Relaxed structures from a DFT study of C on O's site next to Nb on Hf's site in HfO2 (P21/c); at a 3-fold site of O

They can include metastable forms, forms that only their symmetry keeps from distorting, and reference structures, such as a clean host or a free molecule. Many lattices were held, and may come from another functional. Learned potentials proposed many of the starting structures, and made any amorphous part.

A supercell with the defect (1 C, 31 Hf, 1 Nb and 63 O atoms, charge +3), relaxed in r2SCAN:
96
Lattice="1.7293 0 -10.4475 9.3624 0 5.2101 -5.1136 -10.3633 0.0068" pbc="T T T"
Nb -2.868 -10.244 -8.974
C -1.117 -9.236 -8.852
O 4.304 -0.335 -8.861
O -0.806 -6.141 -8.591
O 1.172 -8.997 -7.879
O 1.039 -3.821 -7.927
O 1.573 -6.475 -7.717
O 1.596 -1.3 -7.681
O -1.548 -9.19 -7.42
O 3.366 -4.299 -7.017
Hf 5.083 -5.364 -6.774
Hf -0.03 -5.393 -6.735
Hf 5.169 -0.177 -6.7
Hf 2.228 -7.971 -6.293
Hf 2.198 -2.805 -6.282
Hf 7.282 -2.827 -6.345
O 3.892 -1.609 -6.089
O 3.951 -6.902 -6.05
O -1.243 -6.837 -5.958
O 5.715 -3.919 -5.352
O 0.644 -9.11 -5.321
O 5.83 -9.093 -5.322
O 0.623 -3.929 -5.316
O 6.254 -6.458 -5.13
O 1.109 -6.45 -5.107
O 1.091 -1.254 -5.097
O 6.248 -1.252 -5.138
O -2.103 -8.767 -4.558
O 8.021 -3.49 -4.45
O 2.961 -8.637 -4.411
O 2.934 -3.431 -4.414
Hf 9.699 -2.449 -4.165
Hf -0.449 -7.563 -4.128
Hf 4.629 -7.495 -4.149
Hf -0.459 -2.409 -4.127
Hf 4.664 -2.364 -4.14
Hf -3.349 -10.161 -3.696
Hf 1.779 -10.152 -3.685
Hf 1.731 -4.958 -3.697
Hf 6.862 -4.988 -3.7
O 3.472 -6.012 -3.439
O 3.478 -0.873 -3.407
O 8.654 -0.852 -3.433
O -1.699 -6.164 -3.328
O 0.196 -9.034 -2.716
O 5.284 -9.039 -2.744
O 0.153 -3.878 -2.706
O 5.296 -3.846 -2.731
O 0.668 -6.516 -2.501
O 5.766 -6.516 -2.525
O 0.677 -1.356 -2.499
O 5.806 -1.336 -2.528
O -2.624 -9.464 -1.774
O 2.489 -9.517 -1.787
O 2.476 -4.317 -1.781
O 7.62 -4.306 -1.84
Hf -0.909 -5.439 -1.492
Hf 4.2 -5.382 -1.543
Hf 4.224 -0.202 -1.534
Hf 9.291 -0.23 -1.481
Hf 1.314 -7.984 -1.096
Hf 6.418 -7.904 -1.069
Hf 1.32 -2.813 -1.1
Hf 6.441 -2.809 -1.116
O 3.057 -6.922 -0.843
O 3.044 -1.723 -0.817
O 8.16 -1.75 -0.818
O -2.115 -6.975 -0.675
O -0.255 -9.098 -0.085
O 4.883 -9.086 -0.136
O -0.24 -3.928 -0.098
O 4.831 -3.896 -0.106
O 0.263 -6.424 0.111
O 5.374 -6.427 0.078
O 0.179 -1.254 0.105
O 5.376 -1.247 0.085
O 2.061 -8.627 0.807
O 7.183 -3.495 0.784
O 2.019 -3.301 0.886
Hf 3.837 -2.415 1.001
Hf 3.766 -7.55 1.053
Hf -1.225 -7.535 1.164
Hf 0.906 -10.135 1.508
Hf 6.03 -4.974 1.525
Hf 0.901 -4.926 1.531
O 2.634 -5.988 1.757
O 7.714 -0.889 1.782
O 4.429 -9.033 2.47
O 4.456 -3.849 2.475
O 4.91 -6.53 2.684
O 4.787 -1.328 2.67
O 1.672 -9.503 3.429
O 6.733 -4.356 3.429
Hf 8.446 -0.242 3.63
Hf 5.533 -7.925 4.033
O 7.278 -1.758 4.372

A supercell with the defect (1 C, 31 Hf, 1 Nb and 63 O atoms, charge +3), relaxed in HSE06:
96
Lattice="1.7293 0 -10.4475 9.3624 0 5.2101 -5.1136 -10.3633 0.0068" pbc="T T T"
Nb -2.868 -10.239 -8.967
C -1.123 -9.244 -8.828
O 4.288 -0.317 -8.845
O -0.813 -6.149 -8.576
O 1.178 -9.003 -7.883
O 1.049 -3.821 -7.934
O 1.558 -6.477 -7.711
O 1.59 -1.291 -7.671
O -1.553 -9.192 -7.418
O 3.374 -4.284 -7.033
Hf 5.076 -5.365 -6.775
Hf -0.034 -5.393 -6.735
Hf 5.167 -0.183 -6.694
Hf 2.23 -7.975 -6.294
Hf 2.201 -2.804 -6.282
Hf 7.286 -2.832 -6.346
O 3.886 -1.602 -6.073
O 3.936 -6.886 -6.032
O -1.252 -6.824 -5.943
O 5.724 -3.918 -5.361
O 0.652 -9.112 -5.326
O 5.853 -9.094 -5.324
O 0.633 -3.927 -5.323
O 1.098 -6.452 -5.1
O 6.242 -6.459 -5.128
O 1.08 -1.255 -5.087
O 6.237 -1.254 -5.133
O -2.1 -8.77 -4.564
O 8.032 -3.508 -4.471
O 2.973 -8.656 -4.431
O 2.943 -3.444 -4.43
Hf 4.625 -7.494 -4.152
Hf 9.694 -2.449 -4.166
Hf -0.452 -7.565 -4.126
Hf -0.463 -2.409 -4.125
Hf 4.659 -2.365 -4.14
Hf -3.344 -10.159 -3.696
Hf 1.784 -10.153 -3.683
Hf 1.734 -4.956 -3.699
Hf 6.867 -4.989 -3.702
O 3.461 -6.029 -3.423
O 3.47 -0.884 -3.393
O 8.641 -0.873 -3.413
O -1.704 -6.179 -3.311
O 5.288 -9.042 -2.755
O 0.206 -9.036 -2.72
O 0.164 -3.88 -2.712
O 5.307 -3.849 -2.74
O 0.658 -6.515 -2.493
O 5.756 -6.515 -2.521
O 0.665 -1.355 -2.488
O 5.796 -1.335 -2.523
O 7.632 -4.291 -1.859
O -2.616 -9.452 -1.788
O 2.501 -9.5 -1.805
O 2.488 -4.299 -1.8
Hf -0.91 -5.442 -1.489
Hf 4.194 -5.384 -1.548
Hf 4.219 -0.203 -1.533
Hf 9.289 -0.231 -1.48
Hf 1.317 -7.986 -1.095
Hf 6.418 -7.897 -1.064
Hf 1.326 -2.813 -1.098
Hf 6.449 -2.809 -1.119
O 3.046 -6.904 -0.825
O 3.036 -1.709 -0.798
O 8.149 -1.732 -0.799
O -2.123 -6.971 -0.661
O -0.247 -9.099 -0.088
O 4.893 -9.084 -0.143
O -0.228 -3.926 -0.104
O 4.843 -3.896 -0.117
O 0.249 -6.427 0.119
O 5.365 -6.43 0.082
O 0.166 -1.251 0.122
O 5.37 -1.251 0.089
O 2.072 -8.648 0.787
O 7.193 -3.512 0.765
O 2.035 -3.325 0.867
Hf 3.849 -2.432 0.991
Hf 3.76 -7.551 1.052
Hf -1.235 -7.537 1.169
Hf 0.909 -10.134 1.508
Hf 6.042 -4.979 1.526
Hf 0.903 -4.926 1.533
O 2.62 -6.009 1.777
O 7.701 -0.908 1.803
O 4.439 -9.034 2.464
O 4.472 -3.86 2.467
O 4.901 -6.531 2.69
O 4.768 -1.336 2.673
O 1.684 -9.486 3.409
O 6.747 -4.344 3.413
Hf 8.441 -0.245 3.632
Hf 5.535 -7.924 4.028
O 7.265 -1.743 4.39

A supercell with the defect (1 C, 31 Hf, 1 Nb and 63 O atoms, charge +3), relaxed in PBEsol:
96
Lattice="1.7293 0 -10.4475 9.3624 0 5.2101 -5.1136 -10.3633 0.0068" pbc="T T T"
Nb -2.874 -10.239 -8.973
C -1.109 -9.24 -8.854
O 4.302 -0.331 -8.862
O -0.808 -6.14 -8.592
O 1.164 -9 -7.876
O 1.042 -3.821 -7.924
O 1.572 -6.478 -7.717
O 1.597 -1.303 -7.684
O -1.552 -9.191 -7.432
O 3.371 -4.299 -7.019
Hf 5.088 -5.37 -6.773
Hf -0.028 -5.398 -6.736
Hf 5.17 -0.183 -6.698
Hf 2.224 -7.976 -6.293
Hf 2.196 -2.812 -6.282
Hf 7.281 -2.831 -6.344
O 3.889 -1.611 -6.085
O 3.946 -6.901 -6.048
O -1.244 -6.84 -5.961
O 0.643 -9.112 -5.318
O 5.826 -9.092 -5.32
O 0.622 -3.93 -5.315
O 5.718 -3.92 -5.349
O 6.252 -6.456 -5.134
O 1.106 -6.449 -5.108
O 1.091 -1.253 -5.099
O 6.248 -1.252 -5.138
O -2.101 -8.765 -4.559
O 2.962 -8.637 -4.412
O 8.025 -3.487 -4.45
O 2.936 -3.432 -4.415
Hf 4.63 -7.49 -4.15
Hf 9.705 -2.441 -4.163
Hf -0.448 -7.559 -4.127
Hf -0.456 -2.403 -4.126
Hf 4.665 -2.359 -4.14
Hf -3.351 -10.155 -3.697
Hf 1.776 -10.147 -3.685
Hf 1.728 -4.953 -3.697
Hf 6.86 -4.981 -3.701
O 3.469 -6.012 -3.437
O 3.476 -0.871 -3.407
O 8.653 -0.849 -3.432
O -1.699 -6.161 -3.33
O 0.197 -9.033 -2.713
O 5.283 -9.035 -2.742
O 0.153 -3.876 -2.703
O 5.297 -3.844 -2.73
O 0.667 -6.516 -2.502
O 5.766 -6.516 -2.528
O 0.676 -1.356 -2.501
O 5.804 -1.336 -2.529
O -2.621 -9.464 -1.778
O 2.491 -9.517 -1.788
O 2.479 -4.316 -1.785
O 7.622 -4.307 -1.841
Hf -0.907 -5.444 -1.491
Hf 4.202 -5.387 -1.543
Hf 4.225 -0.207 -1.533
Hf 9.293 -0.235 -1.483
Hf 1.311 -7.988 -1.095
Hf 6.413 -7.907 -1.07
Hf 1.318 -2.818 -1.101
Hf 6.439 -2.814 -1.116
O 3.055 -6.922 -0.841
O 3.042 -1.724 -0.818
O 8.158 -1.75 -0.817
O -2.116 -6.974 -0.676
O -0.256 -9.099 -0.083
O 4.884 -9.088 -0.134
O -0.239 -3.928 -0.096
O 4.833 -3.898 -0.105
O 0.263 -6.424 0.109
O 5.374 -6.426 0.074
O 0.182 -1.252 0.104
O 5.375 -1.246 0.083
O 2.062 -8.627 0.806
O 7.185 -3.492 0.783
O 2.022 -3.306 0.881
Hf 3.84 -2.414 0.998
Hf 3.768 -7.546 1.054
Hf -1.228 -7.532 1.165
Hf 0.902 -10.13 1.509
Hf 6.029 -4.968 1.525
Hf 0.9 -4.923 1.531
O 2.633 -5.99 1.76
O 7.71 -0.89 1.785
O 4.429 -9.033 2.473
O 4.457 -3.85 2.477
O 4.912 -6.534 2.683
O 4.786 -1.331 2.669
O 1.671 -9.501 3.425
O 6.736 -4.356 3.428
Hf 8.446 -0.246 3.631
Hf 5.531 -7.932 4.038
O 7.277 -1.757 4.377

A supercell with the defect (1 C, 31 Hf, 1 Nb and 63 O atoms, charge +3), relaxed in RPBE:
96
Lattice="1.7293 0 -10.4475 9.3624 0 5.2101 -5.1136 -10.3633 0.0068" pbc="T T T"
Hf 0.345 -2.443 -9.373
Nb -2.87 -10.239 -8.981
C -1.115 -9.223 -8.889
O 4.312 -0.323 -8.914
O -0.796 -6.121 -8.618
O 1.155 -8.992 -7.875
O 1.025 -3.816 -7.916
O 1.59 -6.475 -7.725
O 1.617 -1.302 -7.692
O -1.556 -9.198 -7.445
O 3.351 -4.33 -6.985
Hf 5.091 -5.366 -6.771
Hf -0.027 -5.394 -6.737
Hf 5.167 -0.174 -6.707
Hf 2.224 -7.968 -6.293
Hf 2.195 -2.807 -6.28
Hf 7.279 -2.822 -6.342
O 3.977 -6.941 -6.085
O 3.899 -1.622 -6.114
O -1.226 -6.865 -5.986
O 0.629 -9.114 -5.316
O 5.802 -9.091 -5.314
O 0.608 -3.934 -5.307
O 5.701 -3.923 -5.34
O 6.27 -6.456 -5.13
O 1.121 -6.446 -5.116
O 1.105 -1.251 -5.108
O 6.261 -1.248 -5.146
O -2.108 -8.762 -4.548
O 2.933 -8.599 -4.374
O 2.915 -3.404 -4.384
O 7.999 -3.45 -4.412
Hf -0.446 -7.563 -4.13
Hf 4.631 -7.494 -4.147
Hf -0.455 -2.408 -4.128
Hf 4.666 -2.362 -4.139
Hf -3.355 -10.161 -3.693
Hf 1.775 -10.152 -3.686
Hf 1.727 -4.958 -3.694
Hf 6.857 -4.983 -3.697
O 3.493 -5.976 -3.47
O 8.682 -0.81 -3.47
O -1.688 -6.143 -3.353
O 3.493 -0.85 -3.429
O 0.183 -9.032 -2.71
O 5.274 -9.034 -2.73
O 0.135 -3.874 -2.696
O 5.278 -3.84 -2.719
O 0.681 -6.519 -2.51
O 5.777 -6.518 -2.53
O 0.691 -1.361 -2.508
O 5.821 -1.34 -2.535
O 2.465 -9.553 -1.751
O 7.596 -4.338 -1.806
O -2.639 -9.489 -1.748
O 2.451 -4.354 -1.742
Hf -0.908 -5.438 -1.493
Hf 4.203 -5.382 -1.539
Hf 4.228 -0.203 -1.533
Hf 9.295 -0.231 -1.484
Hf 1.313 -7.983 -1.096
Hf 6.413 -7.91 -1.072
Hf 1.315 -2.813 -1.098
Hf 6.434 -2.81 -1.111
O 3.083 -6.961 -0.877
O 3.063 -1.758 -0.851
O 8.184 -1.786 -0.855
O -2.1 -6.99 -0.698
O -0.266 -9.101 -0.082
O 4.87 -9.091 -0.123
O -0.253 -3.931 -0.088
O 4.816 -3.904 -0.093
O 0.279 -6.419 0.101
O 5.389 -6.423 0.073
O 0.196 -1.247 0.091
O 5.385 -1.244 0.08
O 2.035 -8.586 0.847
O 7.162 -3.461 0.819
O 1.987 -3.253 0.927
Hf 3.827 -2.409 1.006
Hf 3.769 -7.55 1.055
Hf -1.224 -7.533 1.157
Hf 0.901 -10.134 1.509
Hf 6.021 -4.97 1.528
Hf 0.903 -4.924 1.532
O 2.664 -5.945 1.719
O 7.739 -0.851 1.746
O 4.414 -9.031 2.483
O 4.439 -3.839 2.486
O 4.925 -6.538 2.681
O 4.797 -1.323 2.662
O 1.638 -9.544 3.468
O 6.708 -4.385 3.464
Hf 8.447 -0.239 3.629
Hf 5.533 -7.934 4.049
O 7.301 -1.791 4.339
